Relaxed crystal structures

Ga3VO6 (C2/m), relaxed in r2SCAN+U:
{"group": "C2/m", "cell": {"a": 5.558, "b": 3.13, "c": 11.829, "beta": 90.24}, "sites": [["Ga", "2a", 0, 0, 0], ["Ga", "4i", 0.341, 0, 0.2501], ["V", "2c", 0, 0, 0.5], ["O", "4i", 0.0114, 0, 0.2505], ["O", "4i", 0.3363, 0, 0.4188], ["O", "4i", 0.3366, 0, 0.0806]]}

Ga3VO6 (Cm), relaxed in r2SCAN+U:
{"group": "Cm", "cell": {"a": 12.298, "b": 3.054, "c": 5.855, "beta": 103.61}, "sites": [["Ga", "2a", 0.0905, 0, 0.7946], ["Ga", "2a", 0.9077, 0, 0.2066], ["V", "2a", 0.3399, 0, 0.6826], ["Ga", "2a", 0.6557, 0, 0.3119], ["O", "2a", 0.1599, 0, 0.1082], ["O", "2a", 0.8332, 0, 0.8977], ["O", "2a", 0.494, 0, 0.2582], ["O", "2a", 0.5039, 0, 0.7442], ["O", "2a", 0.8231, 0, 0.4326], ["O", "2a", 0.17, 0, 0.5595]]}

Ga3VO6 (P-1), relaxed in r2SCAN+U:
{"group": "P-1", "cell": {"a": 3.057, "b": 5.853, "c": 12.297, "alpha": 76.32, "beta": 89.88, "gamma": 89.13}, "sites": [["Ga", "2i", 0.2445, 0.2018, 0.3435], ["Ga", "2i", 0.2494, 0.316, 0.5906], ["Ga", "2i", 0.2509, 0.7909, 0.1622], ["V", "2i", 0.2424, 0.6842, 0.9079], ["O", "2i", 0.2429, 0.1003, 0.0889], ["O", "2i", 0.2465, 0.8883, 0.4147], ["O", "2i", 0.2485, 0.2622, 0.7517], ["O", "2i", 0.2498, 0.4351, 0.4242], ["O", "2i", 0.2563, 0.7483, 0.7427], ["O", "2i", 0.2569, 0.5649, 0.0781]]}

Ga3VO6 (Pna21), relaxed in r2SCAN+U:
{"group": "Pna2_1", "cell": {"a": 5.062, "b": 8.713, "c": 9.329}, "sites": [["Ga", "4a", 0.1853, 0.15, 0], ["V", "4a", 0.8069, 0.1642, 0.3107], ["Ga", "4a", 0.197, 0.151, 0.59], ["Ga", "4a", 0.686, 0.034, 0.7998], ["O", "4a", 0.9613, 0.3287, 0.4338], ["O", "4a", 0.5171, 0.4878, 0.435], ["O", "4a", 0.6462, 0.9999, 0.2083], ["O", "4a", 0.1576, 0.1562, 0.1983], ["O", "4a", 0.8564, 0.1715, 0.675], ["O", "4a", 0.5277, 0.169, 0.9412]]}

GaVO3 (P-1), relaxed in r2SCAN+U:
{"group": "P-1", "cell": {"a": 3.073, "b": 5.896, "c": 7.598, "alpha": 54.61, "beta": 100.57, "gamma": 88.36}, "sites": [["Ga", "2i", 0.4027, 0.3879, 0.3177], ["V", "2i", 0.1682, 0.0017, 0.8162], ["O", "2i", 0.0131, 0.7312, 0.5113], ["O", "2i", 0.3216, 0.7799, 0.1545], ["O", "2i", 0.3401, 0.2199, 0.1766]]}

Ga3VO6 (F222), relaxed in r2SCAN+U:
{"group": "F222", "cell": {"a": 8.426, "b": 8.519, "c": 23.749}, "sites": [["Ga", "8g", 0, 0, 0.0742], ["Ga", "8g", 0, 0, 0.3285], ["Ga", "8h", 0.25, 0.25, 0.1722], ["Ga", "8h", 0.25, 0.25, 0.5762], ["Ga", "16k", 0.1291, 0.1293, 0.4538], ["V", "16k", 0.1196, 0.1219, 0.7971], ["O", "16k", 0.1113, 0.1149, 0.2069], ["O", "16k", 0.1121, 0.1116, 0.5388], ["O", "16k", 0.1235, 0.1245, 0.373], ["O", "16k", 0.1265, 0.1237, 0.8799], ["O", "16k", 0.1348, 0.1325, 0.7113], ["O", "16k", 0.1394, 0.1406, 0.0405]]}

Ga3VO6 (C2/c), relaxed in r2SCAN+U:
{"group": "C2/c", "cell": {"a": 9.519, "b": 8.709, "c": 5.19, "beta": 98.22}, "sites": [["V", "4e", 0, 0.9098, 0.25], ["Ga", "4e", 0, 0.2728, 0.25], ["Ga", "8f", 0.3087, 0.0966, 0.2023], ["O", "8f", 0.112, 0.0916, 0.1248], ["O", "8f", 0.3917, 0.2538, 0.4014], ["O", "8f", 0.3679, 0.0833, 0.8769]]}

Ga2O3 (C2/c), relaxed in r2SCAN+U:
{"group": "C2/c", "cell": {"a": 9.494, "b": 8.692, "c": 5.141, "beta": 98.98}, "sites": [["Ga", "4e", 0, 0.9086, 0.25], ["Ga", "4e", 0, 0.2712, 0.25], ["Ga", "8f", 0.3085, 0.0961, 0.2021], ["O", "8f", 0.1096, 0.0863, 0.1191], ["O", "8f", 0.3901, 0.2552, 0.4006], ["O", "8f", 0.3674, 0.0851, 0.8756]]}

Ga3VO6 (Pbca), relaxed in r2SCAN+U:
{"group": "Pbca", "cell": {"a": 19.025, "b": 8.732, "c": 5.338}, "sites": [["V", "8c", 0.3785, 0.6575, 0.8221], ["Ga", "8c", 0.3789, 0.4831, 0.3191], ["Ga", "8c", 0.2724, 0.3408, 0.0302], ["Ga", "8c", 0.4688, 0.3409, 0.8144], ["O", "8c", 0.1764, 0.3423, -0.0128], ["O", "8c", 0.3229, 0.5182, 0.0089], ["O", "8c", 0.307, 0.1792, 0.8541], ["O", "8c", 0.5666, 0.3385, 0.8308], ["O", "8c", 0.4271, 0.4954, 0.6384], ["O", "8c", 0.4434, 0.1618, 0.6501]]}

GaVO3 (C2/c), relaxed in r2SCAN+U:
{"group": "C2/c", "cell": {"a": 9.589, "b": 8.751, "c": 5.227, "beta": 98.57}, "sites": [["V", "4e", 0, 0.9085, 0.25], ["V", "4e", 0, 0.2665, 0.25], ["Ga", "8f", 0.3086, 0.0941, 0.1976], ["O", "8f", 0.1121, 0.0877, 0.1236], ["O", "8f", 0.39, 0.2524, 0.3933], ["O", "8f", 0.3661, 0.0834, 0.8752]]}
